Relaxed structures from a DFT study of the fcc Ir(111) / 12.1 F atoms per nm² / fcc Ir(111) junction

They can include metastable forms and reference structures, such as a clean host or a free molecule. Learned potentials proposed many of the starting structures, and made any amorphous part.

The stack (F7Ir91), relaxed in r2SCAN under constraints:
98
Lattice="8.1564 0 0 -4.0782 7.0637 0 0 0 36" pbc="T T F"
Ir 0 1.57 6.5
Ir 2.719 1.57 6.5
Ir 5.438 1.57 6.5
Ir -1.359 3.924 6.5
Ir 1.359 3.924 6.5
Ir 4.078 3.924 6.5
Ir -2.719 6.279 6.5
Ir 0 6.279 6.5
Ir 2.719 6.279 6.5
Ir 1.359 0.785 8.72
Ir 4.078 0.785 8.72
Ir 6.797 0.785 8.72
Ir 0 3.139 8.72
Ir 2.719 3.139 8.72
Ir 5.438 3.139 8.72
Ir -1.359 5.494 8.72
Ir 1.359 5.494 8.72
Ir 4.078 5.494 8.72
Ir 0.004 0.002 10.921
Ir 1.36 2.358 10.921
Ir 4.073 2.351 10.908
Ir 6.794 2.356 10.923
Ir -0.002 4.708 10.928
Ir 2.719 4.716 10.933
Ir 5.437 4.706 10.923
Ir -1.356 7.062 10.921
Ir 1.366 7.06 10.933
Ir -0.003 1.562 13.135
Ir 5.425 1.564 13.147
Ir 4.067 3.916 13.147
Ir -2.727 6.28 13.136
Ir 2.715 1.568 13.165
Ir -1.365 3.921 13.156
Ir 1.349 3.919 13.162
Ir -0.009 6.272 13.162
Ir 2.692 6.263 13.154
Ir 1.354 0.781 15.302
Ir 4.084 0.777 15.303
Ir 6.805 0.814 15.328
Ir -0.016 3.112 15.306
Ir 2.715 3.148 15.303
Ir 5.424 3.131 15.3
Ir -1.391 5.493 15.306
Ir 4.108 5.486 15.328
Ir 1.362 5.495 15.409
F 4.072 0.75 17.369
F 1.483 0.855 17.369
F -0.169 2.831 17.369
F 5.362 3.096 17.369
F 2.687 3.151 17.369
F 0.657 5.087 17.368
F -1.71 5.502 17.369
Ir 2.932 6.402 17.369
Ir 1.362 5.495 19.329
Ir 1.354 0.782 19.436
Ir 4.084 0.777 19.434
Ir 6.805 0.815 19.409
Ir -0.016 3.112 19.431
Ir 2.715 3.148 19.434
Ir 5.424 3.131 19.437
Ir -1.391 5.493 19.431
Ir 4.108 5.486 19.409
Ir -0.003 1.562 21.602
Ir 2.715 1.567 21.572
Ir 5.425 1.564 21.59
Ir -1.366 3.921 21.582
Ir 1.349 3.919 21.575
Ir 4.067 3.916 21.59
Ir -2.727 6.28 21.602
Ir -0.009 6.272 21.575
Ir 2.691 6.263 21.583
Ir 0.004 0.002 23.816
Ir 1.359 2.358 23.816
Ir 4.073 2.351 23.829
Ir 6.794 2.356 23.814
Ir -0.002 4.708 23.809
Ir 2.719 4.716 23.804
Ir 5.437 4.706 23.814
Ir -1.356 7.062 23.816
Ir 1.365 7.06 23.804
Ir 1.359 0.785 26.017
Ir 4.078 0.785 26.017
Ir 6.797 0.785 26.017
Ir 0 3.139 26.017
Ir 2.719 3.139 26.017
Ir 5.437 3.139 26.017
Ir -1.36 5.494 26.017
Ir 1.359 5.494 26.017
Ir 4.078 5.494 26.017
Ir 0 1.569 28.236
Ir 2.719 1.569 28.236
Ir 5.437 1.569 28.236
Ir -1.36 3.924 28.236
Ir 1.359 3.924 28.236
Ir 4.078 3.924 28.236
Ir -2.719 6.279 28.236
Ir 0 6.279 28.236
Ir 2.718 6.279 28.236

The stack (F7Ir91), relaxed in r2SCAN under constraints:
98
Lattice="8.1564 0 0 -4.0782 7.0637 0 0 0 36" pbc="T T F"
Ir 0 1.57 6.5
Ir 2.719 1.57 6.5
Ir 5.438 1.57 6.5
Ir -1.359 3.924 6.5
Ir 1.359 3.924 6.5
Ir 4.078 3.924 6.5
Ir -2.719 6.279 6.5
Ir 0 6.279 6.5
Ir 2.719 6.279 6.5
Ir 1.359 0.785 8.72
Ir 4.078 0.785 8.72
Ir 6.797 0.785 8.72
Ir 0 3.139 8.72
Ir 2.719 3.139 8.72
Ir 5.438 3.139 8.72
Ir -1.359 5.494 8.72
Ir 1.359 5.494 8.72
Ir 4.078 5.494 8.72
Ir -0.002 0.004 10.931
Ir 2.718 0.004 10.931
Ir 5.436 -0.001 10.928
Ir 1.358 2.35 10.925
Ir 4.077 2.353 10.929
Ir 6.796 2.354 10.928
Ir -2.72 4.715 10.892
Ir 0 4.707 10.926
Ir 2.716 4.706 10.925
Ir -1.375 3.922 13.135
Ir 1.356 3.931 13.116
Ir 4.088 3.924 13.136
Ir 0.008 1.564 13.163
Ir 2.702 1.564 13.163
Ir 5.433 1.561 13.161
Ir -2.724 6.267 13.167
Ir -0.011 6.275 13.162
Ir 2.722 6.274 13.162
Ir 4.064 0.785 15.305
Ir 6.803 0.785 15.305
Ir 0.005 3.146 15.331
Ir 2.703 3.145 15.33
Ir 5.435 3.126 15.296
Ir -1.344 5.456 15.303
Ir 1.355 5.487 15.305
Ir 4.056 5.455 15.303
Ir 1.357 0.771 15.432
F 4.046 0.77 17.372
F 6.82 0.769 17.372
Ir 1.357 2.606 17.406
F 5.433 3.065 17.367
F -1.185 5.205 17.367
F 3.893 5.204 17.366
F 1.354 5.634 17.371
F -2.726 7.046 17.368
Ir 1.352 0.808 19.344
Ir 4.06 0.798 19.44
Ir 6.798 0.798 19.439
Ir 5.43 3.137 19.439
Ir -0.04 3.181 19.418
Ir 2.744 3.181 19.418
Ir -1.351 5.484 19.435
Ir 1.352 5.501 19.441
Ir 4.057 5.482 19.435
Ir 2.71 0.002 21.581
Ir 5.431 0.012 21.579
Ir 8.149 0.002 21.581
Ir 1.352 2.337 21.591
Ir 4.072 2.356 21.597
Ir 6.786 2.354 21.596
Ir -0.002 4.718 21.609
Ir 2.706 4.717 21.61
Ir 5.431 4.718 21.588
Ir -0.004 1.584 23.81
Ir 2.703 1.584 23.811
Ir 5.428 1.572 23.837
Ir -1.373 3.932 23.82
Ir 1.349 3.939 23.822
Ir 4.071 3.933 23.82
Ir -2.729 6.287 23.816
Ir -0.014 6.291 23.822
Ir 2.711 6.289 23.823
Ir 1.348 0.793 26.024
Ir 4.067 0.793 26.024
Ir 6.785 0.793 26.024
Ir -0.012 3.147 26.024
Ir 2.707 3.147 26.024
Ir 5.426 3.147 26.024
Ir -1.371 5.502 26.024
Ir 1.348 5.502 26.024
Ir 4.067 5.502 26.024
Ir 2.707 0.008 28.243
Ir 5.426 0.008 28.243
Ir 8.145 0.008 28.243
Ir 1.348 2.362 28.243
Ir 4.067 2.362 28.243
Ir 6.786 2.362 28.243
Ir -0.012 4.717 28.243
Ir 2.707 4.717 28.243
Ir 5.426 4.717 28.243

The stack (F7Ir91), relaxed in r2SCAN under constraints:
98
Lattice="8.1564 0 0 -4.0782 7.0637 0 0 0 36" pbc="T T F"
Ir 0 1.57 6.5
Ir 2.719 1.57 6.5
Ir 5.438 1.57 6.5
Ir -1.359 3.924 6.5
Ir 1.359 3.924 6.5
Ir 4.078 3.924 6.5
Ir -2.719 6.279 6.5
Ir 0 6.279 6.5
Ir 2.719 6.279 6.5
Ir 1.359 0.785 8.72
Ir 4.078 0.785 8.72
Ir 6.797 0.785 8.72
Ir 0 3.139 8.72
Ir 2.719 3.139 8.72
Ir 5.438 3.139 8.72
Ir -1.359 5.494 8.72
Ir 1.359 5.494 8.72
Ir 4.078 5.494 8.72
Ir 2.714 0.001 10.924
Ir 5.437 0.001 10.929
Ir 1.359 2.353 10.929
Ir 4.078 2.354 10.934
Ir 6.794 2.352 10.929
Ir -0.004 4.709 10.924
Ir 2.719 4.709 10.929
Ir 5.434 4.711 10.923
Ir -4.078 7.063 10.909
Ir -1.368 3.914 13.135
Ir 1.352 3.925 13.109
Ir 0.002 6.286 13.135
Ir 0.002 1.556 13.155
Ir 2.714 1.558 13.165
Ir 5.437 1.564 13.175
Ir 4.084 3.928 13.165
Ir -2.728 6.279 13.17
Ir 2.729 6.279 13.156
Ir 1.354 0.793 15.342
Ir 4.071 0.769 15.34
Ir 6.798 0.78 15.341
Ir -0.03 3.128 15.309
Ir 2.725 3.131 15.263
Ir 5.444 3.144 15.34
Ir -1.364 5.492 15.278
Ir 1.349 5.516 15.307
Ir 4.064 5.488 15.342
F 1.382 0.757 17.446
F 4.038 0.814 17.445
F 6.793 0.776 17.446
F 2.534 3.244 17.445
F 5.392 3.152 17.445
Ir 0.781 4.257 17.446
F -1.013 5.291 17.446
F 4.111 5.478 17.446
Ir 1.353 0.793 19.549
Ir 6.798 0.78 19.55
Ir 4.064 5.488 19.549
Ir 4.071 0.77 19.551
Ir -0.031 3.129 19.582
Ir 2.724 3.132 19.628
Ir 5.444 3.144 19.552
Ir -1.364 5.492 19.613
Ir 1.348 5.516 19.585
Ir 0.001 1.556 21.736
Ir 2.714 1.558 21.726
Ir 5.436 1.565 21.716
Ir 4.084 3.928 21.726
Ir -2.728 6.279 21.721
Ir 2.729 6.279 21.735
Ir -1.369 3.914 21.756
Ir 1.351 3.925 21.782
Ir 0.001 6.286 21.757
Ir 0 -0.001 23.982
Ir 2.714 0.001 23.967
Ir 5.437 0.002 23.962
Ir 1.358 2.353 23.961
Ir 4.078 2.354 23.957
Ir 6.794 2.352 23.962
Ir -0.005 4.71 23.966
Ir 2.718 4.709 23.962
Ir 5.433 4.711 23.967
Ir 1.359 0.785 26.171
Ir 4.078 0.785 26.171
Ir 6.797 0.785 26.171
Ir 0 3.14 26.171
Ir 2.718 3.14 26.171
Ir 5.437 3.14 26.171
Ir -1.36 5.494 26.171
Ir 1.359 5.494 26.171
Ir 4.078 5.494 26.171
Ir 0 1.57 28.391
Ir 2.718 1.57 28.391
Ir 5.437 1.57 28.391
Ir -1.36 3.925 28.391
Ir 1.359 3.925 28.391
Ir 4.078 3.925 28.391
Ir -2.719 6.279 28.391
Ir 0 6.279 28.391
Ir 2.718 6.279 28.391

The stack (F7Ir90), relaxed in r2SCAN under constraints:
97
Lattice="8.1564 0 0 -4.0782 7.0637 0 0 0 36" pbc="T T F"
Ir 0 1.57 6.5
Ir 2.719 1.57 6.5
Ir 5.438 1.57 6.5
Ir -1.359 3.924 6.5
Ir 1.359 3.924 6.5
Ir 4.078 3.924 6.5
Ir -2.719 6.279 6.5
Ir 0 6.279 6.5
Ir 2.719 6.279 6.5
Ir 1.359 0.785 8.72
Ir 4.078 0.785 8.72
Ir 6.797 0.785 8.72
Ir 0 3.139 8.72
Ir 2.719 3.139 8.72
Ir 5.438 3.139 8.72
Ir -1.359 5.494 8.72
Ir 1.359 5.494 8.72
Ir 4.078 5.494 8.72
Ir 2.719 0 10.924
Ir 5.435 0.001 10.926
Ir -1.36 2.358 10.926
Ir 1.359 2.354 10.929
Ir 4.076 2.353 10.924
Ir -0.005 4.706 10.925
Ir 2.722 4.706 10.93
Ir 5.435 4.709 10.917
Ir -4.075 7.061 10.93
Ir -1.353 3.918 13.122
Ir 4.067 3.926 13.144
Ir -2.731 6.28 13.145
Ir 0.005 6.28 13.15
Ir -0.006 1.566 13.167
Ir 2.714 1.567 13.165
Ir 5.434 1.559 13.15
Ir 1.355 3.924 13.167
Ir 2.713 6.277 13.171
Ir 1.366 0.764 15.311
Ir 4.074 0.783 15.313
Ir 6.782 0.8 15.315
Ir 2.734 3.136 15.311
Ir -0.034 3.154 15.317
Ir 5.447 3.158 15.284
Ir -1.375 5.469 15.284
Ir 1.337 5.492 15.314
Ir 4.1 5.476 15.316
F 1.361 0.77 17.381
F 4.073 0.778 17.381
F 6.784 0.792 17.381
F 0.029 3.115 17.381
F 2.729 3.137 17.381
F 1.338 5.49 17.381
F 4.044 5.508 17.381
Ir 4.073 0.783 19.448
Ir 6.782 0.8 19.446
Ir -0.034 3.154 19.445
Ir 1.336 5.492 19.447
Ir 4.099 5.476 19.445
Ir 1.365 0.764 19.45
Ir 2.734 3.137 19.451
Ir 5.447 3.158 19.478
Ir -1.375 5.469 19.477
Ir -0.007 1.566 21.594
Ir 2.714 1.567 21.596
Ir 5.434 1.559 21.611
Ir -1.354 3.918 21.639
Ir 1.354 3.924 21.595
Ir 4.067 3.926 21.617
Ir -2.731 6.28 21.616
Ir 0.004 6.28 21.612
Ir 2.713 6.277 21.59
Ir 2.718 0 23.837
Ir 5.434 0.001 23.835
Ir -1.36 2.358 23.835
Ir 1.358 2.354 23.833
Ir 4.076 2.353 23.838
Ir -0.005 4.706 23.836
Ir 2.721 4.706 23.832
Ir 5.434 4.709 23.844
Ir -4.075 7.062 23.832
Ir 1.359 0.785 26.041
Ir 4.078 0.785 26.041
Ir 6.797 0.785 26.041
Ir 0 3.14 26.041
Ir 2.718 3.14 26.041
Ir 5.437 3.14 26.041
Ir -1.36 5.494 26.041
Ir 1.359 5.494 26.041
Ir 4.078 5.494 26.041
Ir 0 1.57 28.261
Ir 2.718 1.57 28.261
Ir 5.437 1.57 28.261
Ir -1.36 3.924 28.261
Ir 1.359 3.924 28.261
Ir 4.078 3.924 28.261
Ir -2.719 6.279 28.261
Ir 0 6.279 28.261
Ir 2.718 6.279 28.261

The stack (F7Ir90), relaxed in r2SCAN under constraints:
97
Lattice="8.1564 0 0 -4.0782 7.0637 0 0 0 36" pbc="T T F"
Ir 0 1.57 6.5
Ir 2.719 1.57 6.5
Ir 5.438 1.57 6.5
Ir -1.359 3.924 6.5
Ir 1.359 3.924 6.5
Ir 4.078 3.924 6.5
Ir -2.719 6.279 6.5
Ir 0 6.279 6.5
Ir 2.719 6.279 6.5
Ir 1.359 0.785 8.72
Ir 4.078 0.785 8.72
Ir 6.797 0.785 8.72
Ir 0 3.139 8.72
Ir 2.719 3.139 8.72
Ir 5.438 3.139 8.72
Ir -1.359 5.494 8.72
Ir 1.359 5.494 8.72
Ir 4.078 5.494 8.72
Ir 2.718 0.003 10.93
Ir 1.353 2.351 10.923
Ir 4.082 2.352 10.924
Ir 6.796 2.355 10.924
Ir 0.002 4.707 10.93
Ir 2.718 4.714 10.924
Ir 5.433 4.706 10.929
Ir 1.358 7.062 10.924
Ir 4.078 7.063 10.924
Ir 0.006 1.573 13.144
Ir 2.714 1.561 13.146
Ir 5.424 1.572 13.145
Ir 1.349 3.925 13.146
Ir 4.081 3.926 13.146
Ir 2.714 6.266 13.145
Ir -1.364 3.924 13.169
Ir -2.722 6.275 13.169
Ir -0.006 6.275 13.169
Ir 1.347 0.798 15.317
Ir 4.082 0.799 15.318
Ir 6.792 0.782 15.271
Ir 0.005 3.122 15.317
Ir 2.715 3.137 15.276
Ir 5.425 3.12 15.318
Ir -1.364 5.491 15.317
Ir 1.373 5.49 15.318
Ir 4.055 5.493 15.318
F 1.348 0.787 17.389
F 4.076 0.786 17.389
F -0.005 3.129 17.389
F 5.427 3.132 17.389
F -1.366 5.491 17.389
F 1.358 5.492 17.389
F 4.066 5.49 17.389
Ir 1.346 0.798 19.46
Ir 4.081 0.799 19.46
Ir 6.792 0.782 19.507
Ir 0.004 3.122 19.46
Ir 2.714 3.137 19.501
Ir 5.424 3.121 19.46
Ir -1.364 5.492 19.461
Ir 1.373 5.49 19.46
Ir 4.055 5.493 19.46
Ir 0.005 1.573 21.634
Ir 2.714 1.561 21.631
Ir 5.424 1.572 21.633
Ir -1.365 3.924 21.609
Ir 1.349 3.925 21.631
Ir 4.081 3.926 21.632
Ir -2.722 6.275 21.609
Ir -0.007 6.276 21.609
Ir 2.713 6.266 21.633
Ir 2.717 0.003 23.847
Ir 0.002 4.707 23.847
Ir 5.433 4.707 23.848
Ir 8.155 -0.001 23.853
Ir 1.353 2.351 23.854
Ir 4.081 2.352 23.853
Ir 6.795 2.355 23.853
Ir 2.717 4.714 23.853
Ir 1.357 7.063 23.854
Ir 1.359 0.785 26.057
Ir 4.078 0.785 26.057
Ir 6.796 0.785 26.057
Ir -0.001 3.14 26.057
Ir 2.718 3.14 26.057
Ir 5.437 3.14 26.057
Ir -1.36 5.494 26.057
Ir 1.359 5.494 26.057
Ir 4.078 5.494 26.057
Ir -0.001 1.57 28.277
Ir 2.718 1.57 28.277
Ir 5.437 1.57 28.277
Ir -1.36 3.925 28.277
Ir 1.359 3.925 28.277
Ir 4.078 3.925 28.277
Ir -2.719 6.279 28.277
Ir -0.001 6.279 28.277
Ir 2.718 6.279 28.277

The stack (F7Ir94), relaxed in r2SCAN under constraints:
101
Lattice="8.1564 0 0 -4.0782 7.0637 0 0 0 36" pbc="T T F"
Ir 0 1.57 6.5
Ir 2.719 1.57 6.5
Ir 5.438 1.57 6.5
Ir -1.359 3.924 6.5
Ir 1.359 3.924 6.5
Ir 4.078 3.924 6.5
Ir -2.719 6.279 6.5
Ir 0 6.279 6.5
Ir 2.719 6.279 6.5
Ir 1.359 0.785 8.72
Ir 4.078 0.785 8.72
Ir 6.797 0.785 8.72
Ir 0 3.139 8.72
Ir 2.719 3.139 8.72
Ir 5.438 3.139 8.72
Ir -1.359 5.494 8.72
Ir 1.359 5.494 8.72
Ir 4.078 5.494 8.72
Ir 2.715 0.001 10.927
Ir 5.435 0 10.925
Ir -1.36 2.358 10.92
Ir 1.35 2.353 10.93
Ir 4.076 2.359 10.919
Ir -2.711 4.708 10.915
Ir 0.001 4.705 10.928
Ir 2.714 4.707 10.908
Ir 4.077 7.059 10.922
Ir -0.002 1.574 13.133
Ir 2.695 1.57 13.12
Ir 5.422 1.563 13.148
Ir -1.35 3.915 13.164
Ir 1.348 3.92 13.153
Ir 4.077 3.918 13.169
Ir -2.732 6.291 13.165
Ir -0.008 6.289 13.157
Ir 2.718 6.279 13.15
Ir 4.05 0.806 15.291
Ir 6.818 0.814 15.328
Ir 2.683 3.13 15.324
Ir 5.433 3.122 15.292
Ir -1.367 5.498 15.29
Ir 1.362 5.525 15.288
Ir 4.045 5.47 15.289
Ir 1.343 0.742 15.455
Ir -0.004 3.174 15.5
F 3.708 0.985 17.276
F 5.722 2.971 17.291
F 4.041 5.45 17.342
F 1.363 5.552 17.34
F -1.39 5.514 17.401
Ir -0.679 1.716 17.735
Ir 1.925 2.274 17.716
Ir 0.155 4.065 18.1
Ir -2.963 6.988 18.067
F 3.599 3.317 18.243
F 5.827 0.635 18.251
Ir 2.619 0.773 20.146
Ir -0.076 0.794 20.217
Ir -1.383 3.184 20.155
Ir 1.343 3.172 20.22
Ir 5.373 0.786 20.269
Ir 4.035 3.194 20.267
Ir -2.794 5.53 20.254
Ir -0.033 5.519 20.255
Ir 2.664 5.52 20.314
Ir 1.305 1.595 22.433
Ir 4.02 1.588 22.386
Ir 6.739 1.604 22.421
Ir 2.664 3.938 22.445
Ir 5.396 3.925 22.398
Ir -1.418 6.314 22.426
Ir 1.297 6.313 22.446
Ir -0.066 3.948 22.454
Ir 4.023 6.308 22.451
Ir 4.019 0.025 24.64
Ir -0.057 2.38 24.635
Ir 2.66 2.383 24.649
Ir 1.299 4.731 24.646
Ir 1.295 0.021 24.662
Ir 6.743 0.027 24.654
Ir 5.375 2.38 24.674
Ir -1.42 4.741 24.658
Ir 4.024 4.728 24.664
Ir -0.056 0.81 26.858
Ir 2.663 0.81 26.858
Ir 5.382 0.81 26.858
Ir -1.415 3.165 26.858
Ir 1.304 3.165 26.858
Ir 4.023 3.165 26.858
Ir -2.775 5.519 26.858
Ir -0.056 5.519 26.858
Ir 2.663 5.519 26.858
Ir 1.304 1.595 29.078
Ir 4.023 1.595 29.078
Ir 6.741 1.595 29.078
Ir -0.056 3.95 29.078
Ir 2.663 3.95 29.078
Ir 5.382 3.95 29.078
Ir -1.415 6.304 29.078
Ir 1.304 6.304 29.078
Ir 4.023 6.304 29.078

The stack (F7Ir93), relaxed in r2SCAN under constraints:
100
Lattice="8.1564 0 0 -4.0782 7.0637 0 0 0 36" pbc="T T F"
Ir 0 1.57 6.5
Ir 2.719 1.57 6.5
Ir 5.438 1.57 6.5
Ir -1.359 3.924 6.5
Ir 1.359 3.924 6.5
Ir 4.078 3.924 6.5
Ir -2.719 6.279 6.5
Ir 0 6.279 6.5
Ir 2.719 6.279 6.5
Ir 1.359 0.785 8.72
Ir 4.078 0.785 8.72
Ir 6.797 0.785 8.72
Ir 0 3.139 8.72
Ir 2.719 3.139 8.72
Ir 5.438 3.139 8.72
Ir -1.359 5.494 8.72
Ir 1.359 5.494 8.72
Ir 4.078 5.494 8.72
Ir -1.359 2.354 10.936
Ir 1.361 2.353 10.909
Ir 4.071 2.357 10.938
Ir -2.721 4.715 10.927
Ir 0 4.707 10.933
Ir 2.719 4.707 10.909
Ir -4.071 7.058 10.91
Ir -1.367 7.061 10.926
Ir 1.359 7.061 10.935
Ir -0.003 1.569 13.129
Ir -1.353 3.916 13.142
Ir 1.356 3.924 13.126
Ir 0.009 6.274 13.142
Ir 2.717 6.278 13.128
Ir 2.725 1.575 13.179
Ir 5.448 1.561 13.161
Ir 4.074 3.912 13.179
Ir -2.721 6.278 13.152
Ir 1.353 0.773 15.304
Ir 4.046 0.782 15.32
Ir 2.697 3.147 15.317
Ir 5.42 3.162 15.319
Ir -1.389 5.505 15.308
Ir 4.08 5.498 15.303
Ir 6.812 0.771 15.394
Ir -0.026 3.135 15.368
Ir 1.346 5.511 15.369
F 4.336 0.527 17.396
F 5.79 3.037 17.391
F 2.251 3.403 17.376
Ir -0.674 1.975 17.675
Ir 0.537 4.394 17.657
Ir 2.024 6.653 17.676
F 1.084 0.956 17.922
F -1.234 5.416 17.904
F 3.785 5.639 17.923
F 3.898 2.473 18.627
Ir 6.677 0.849 19.974
Ir -0.106 3.198 19.985
Ir 1.249 5.549 19.985
Ir 1.268 0.834 20.088
Ir 3.983 5.539 20.089
Ir -1.475 5.554 20.076
Ir 3.966 0.813 20.157
Ir 2.581 3.211 20.162
Ir 5.349 3.21 20.156
Ir -1.454 3.968 22.238
Ir 1.249 3.984 22.244
Ir -2.829 6.337 22.227
Ir -0.089 6.33 22.24
Ir -0.108 1.62 22.26
Ir 2.601 1.623 22.284
Ir 5.354 1.613 22.297
Ir 3.969 3.994 22.284
Ir 2.618 6.341 22.26
Ir 5.336 0.049 24.474
Ir 2.617 0.055 24.48
Ir 8.059 0.054 24.49
Ir 1.258 2.413 24.488
Ir 3.974 2.412 24.493
Ir 6.7 2.416 24.475
Ir -0.107 4.769 24.513
Ir 2.616 4.765 24.488
Ir 5.34 4.765 24.479
Ir 1.259 0.842 26.69
Ir 3.978 0.842 26.69
Ir 6.697 0.842 26.69
Ir -0.1 3.196 26.69
Ir 2.618 3.196 26.69
Ir 5.337 3.196 26.69
Ir -1.46 5.551 26.69
Ir 1.259 5.551 26.69
Ir 3.978 5.551 26.69
Ir -0.1 1.626 28.91
Ir 2.618 1.626 28.91
Ir 5.337 1.626 28.91
Ir -1.46 3.981 28.91
Ir 1.259 3.981 28.91
Ir 3.978 3.981 28.91
Ir -2.819 6.336 28.91
Ir -0.1 6.336 28.91
Ir 2.618 6.336 28.91

The stack (F7Ir90), relaxed in r2SCAN under constraints:
97
Lattice="8.1564 0 0 -4.0782 7.0637 0 0 0 36" pbc="T T F"
Ir 0 1.57 6.5
Ir 2.719 1.57 6.5
Ir 5.438 1.57 6.5
Ir -1.359 3.924 6.5
Ir 1.359 3.924 6.5
Ir 4.078 3.924 6.5
Ir -2.719 6.279 6.5
Ir 0 6.279 6.5
Ir 2.719 6.279 6.5
Ir 1.359 0.785 8.72
Ir 4.078 0.785 8.72
Ir 6.797 0.785 8.72
Ir 0 3.139 8.72
Ir 2.719 3.139 8.72
Ir 5.438 3.139 8.72
Ir -1.359 5.494 8.72
Ir 1.359 5.494 8.72
Ir 4.078 5.494 8.72
Ir 2.718 -0.001 10.911
Ir -1.359 2.353 10.912
Ir 1.358 2.354 10.907
Ir 4.079 2.354 10.906
Ir -2.719 4.709 10.909
Ir -0.001 4.709 10.909
Ir 2.719 4.71 10.912
Ir 1.359 7.062 10.902
Ir 4.077 7.062 10.902
Ir 0.004 1.575 13.142
Ir 5.432 1.575 13.143
Ir 2.716 6.275 13.113
Ir 2.718 1.576 13.169
Ir -1.362 3.926 13.182
Ir 1.354 3.921 13.174
Ir 4.08 3.92 13.174
Ir -2.717 6.272 13.151
Ir -0.007 6.271 13.151
Ir 2.72 0 15.333
Ir 5.464 0 15.298
Ir 8.134 0 15.298
Ir 1.349 2.337 15.333
Ir 4.094 2.334 15.334
Ir 6.799 2.319 15.338
Ir -2.73 4.733 15.338
Ir 0.013 4.731 15.338
Ir 2.719 4.753 15.337
F 2.718 0 17.399
F 1.354 2.345 17.399
F 4.081 2.348 17.399
F -1.36 2.395 17.398
F -2.721 4.714 17.404
F 0.005 4.716 17.404
F 2.719 4.665 17.399
Ir 2.723 0.002 19.469
Ir 5.465 0.003 19.499
Ir 8.136 0.003 19.499
Ir 1.354 2.34 19.468
Ir 4.092 2.338 19.467
Ir 6.801 2.322 19.466
Ir -2.726 4.729 19.473
Ir 0.013 4.728 19.473
Ir 2.722 4.741 19.465
Ir 1.372 0.793 21.633
Ir 4.076 0.792 21.632
Ir 0.006 3.14 21.616
Ir 2.724 3.14 21.612
Ir 5.44 3.14 21.616
Ir -1.355 5.496 21.618
Ir 1.364 5.488 21.638
Ir 4.082 5.488 21.637
Ir 6.803 0.798 21.659
Ir 0.003 1.571 23.857
Ir 2.726 1.571 23.856
Ir 5.449 1.572 23.856
Ir -1.352 3.929 23.853
Ir 1.367 3.933 23.852
Ir 4.087 3.933 23.852
Ir -2.71 6.283 23.858
Ir 0.006 6.283 23.858
Ir 2.726 6.281 23.865
Ir 0.009 0.005 26.062
Ir 2.727 0.005 26.062
Ir 5.446 0.005 26.062
Ir -1.351 2.359 26.062
Ir 1.368 2.359 26.062
Ir 4.087 2.359 26.062
Ir -2.71 4.714 26.062
Ir 0.009 4.714 26.062
Ir 2.727 4.714 26.062
Ir 1.368 0.79 28.282
Ir 4.087 0.79 28.282
Ir 6.806 0.79 28.282
Ir 0.009 3.144 28.282
Ir 2.727 3.144 28.282
Ir 5.446 3.144 28.282
Ir -1.351 5.499 28.282
Ir 1.368 5.499 28.282
Ir 4.087 5.499 28.282

The stack (F7Ir90), relaxed in r2SCAN under constraints:
97
Lattice="8.1564 0 0 -4.0782 7.0637 0 0 0 36" pbc="T T F"
Ir 0 1.57 6.5
Ir 2.719 1.57 6.5
Ir 5.438 1.57 6.5
Ir -1.359 3.924 6.5
Ir 1.359 3.924 6.5
Ir 4.078 3.924 6.5
Ir -2.719 6.279 6.5
Ir 0 6.279 6.5
Ir 2.719 6.279 6.5
Ir 1.359 0.785 8.72
Ir 4.078 0.785 8.72
Ir 6.797 0.785 8.72
Ir 0 3.139 8.72
Ir 2.719 3.139 8.72
Ir 5.438 3.139 8.72
Ir -1.359 5.494 8.72
Ir 1.359 5.494 8.72
Ir 4.078 5.494 8.72
Ir 0.004 0.003 10.913
Ir 2.719 0 10.915
Ir -1.356 2.354 10.922
Ir 1.359 2.355 10.915
Ir 4.076 2.353 10.917
Ir -2.717 4.712 10.922
Ir -0.002 4.708 10.925
Ir 2.72 4.716 10.933
Ir 1.366 7.061 10.933
Ir 0 1.563 13.145
Ir -2.725 6.282 13.145
Ir 2.688 6.261 13.145
Ir 5.434 1.548 13.153
Ir 2.709 1.564 13.156
Ir -1.346 3.932 13.153
Ir 4.057 3.932 13.153
Ir 1.359 3.958 13.171
Ir 0.03 6.262 13.171
Ir 1.346 0.777 15.284
Ir 4.08 0.787 15.264
Ir 6.795 0.806 15.341
Ir -0.012 3.108 15.271
Ir 2.721 3.14 15.264
Ir 5.435 3.138 15.297
Ir -1.393 5.5 15.271
Ir 4.095 5.482 15.341
F 1.074 5.329 16.439
F 4.064 0.749 17.323
F 1.423 0.822 17.34
F -0.035 3.105 17.334
F 2.68 3.145 17.323
F -1.407 5.481 17.334
Ir 2.616 6.22 17.253
F 5.408 3.123 17.35
Ir 6.795 0.746 19.348
Ir 4.043 5.513 19.348
Ir 1.345 0.777 19.401
Ir 4.081 0.772 19.401
Ir -0.012 3.136 19.402
Ir 2.709 3.149 19.401
Ir 5.429 3.135 19.408
Ir -1.369 5.486 19.402
Ir 1.369 5.5 19.412
Ir 2.711 1.566 21.538
Ir 5.43 1.563 21.547
Ir -1.37 3.918 21.546
Ir 4.068 3.921 21.547
Ir -0.01 1.563 21.552
Ir 1.348 3.906 21.564
Ir -2.73 6.274 21.552
Ir -0.022 6.279 21.564
Ir 2.709 6.273 21.608
Ir 1.35 2.347 23.795
Ir 4.067 2.348 23.797
Ir 6.787 2.351 23.782
Ir -0.01 4.704 23.783
Ir 2.711 4.707 23.781
Ir 5.43 4.703 23.782
Ir -1.371 7.06 23.795
Ir 1.353 7.058 23.781
Ir 4.066 7.057 23.781
Ir 1.352 0.781 25.99
Ir 4.071 0.781 25.99
Ir 6.79 0.781 25.99
Ir -0.007 3.136 25.99
Ir 2.712 3.136 25.99
Ir 5.431 3.136 25.99
Ir -1.367 5.49 25.99
Ir 1.352 5.49 25.99
Ir 4.071 5.49 25.99
Ir -0.007 1.566 28.21
Ir 2.712 1.566 28.21
Ir 5.431 1.566 28.21
Ir -1.367 3.921 28.21
Ir 1.352 3.921 28.21
Ir 4.071 3.921 28.21
Ir -2.726 6.275 28.21
Ir -0.007 6.275 28.21
Ir 2.712 6.275 28.21
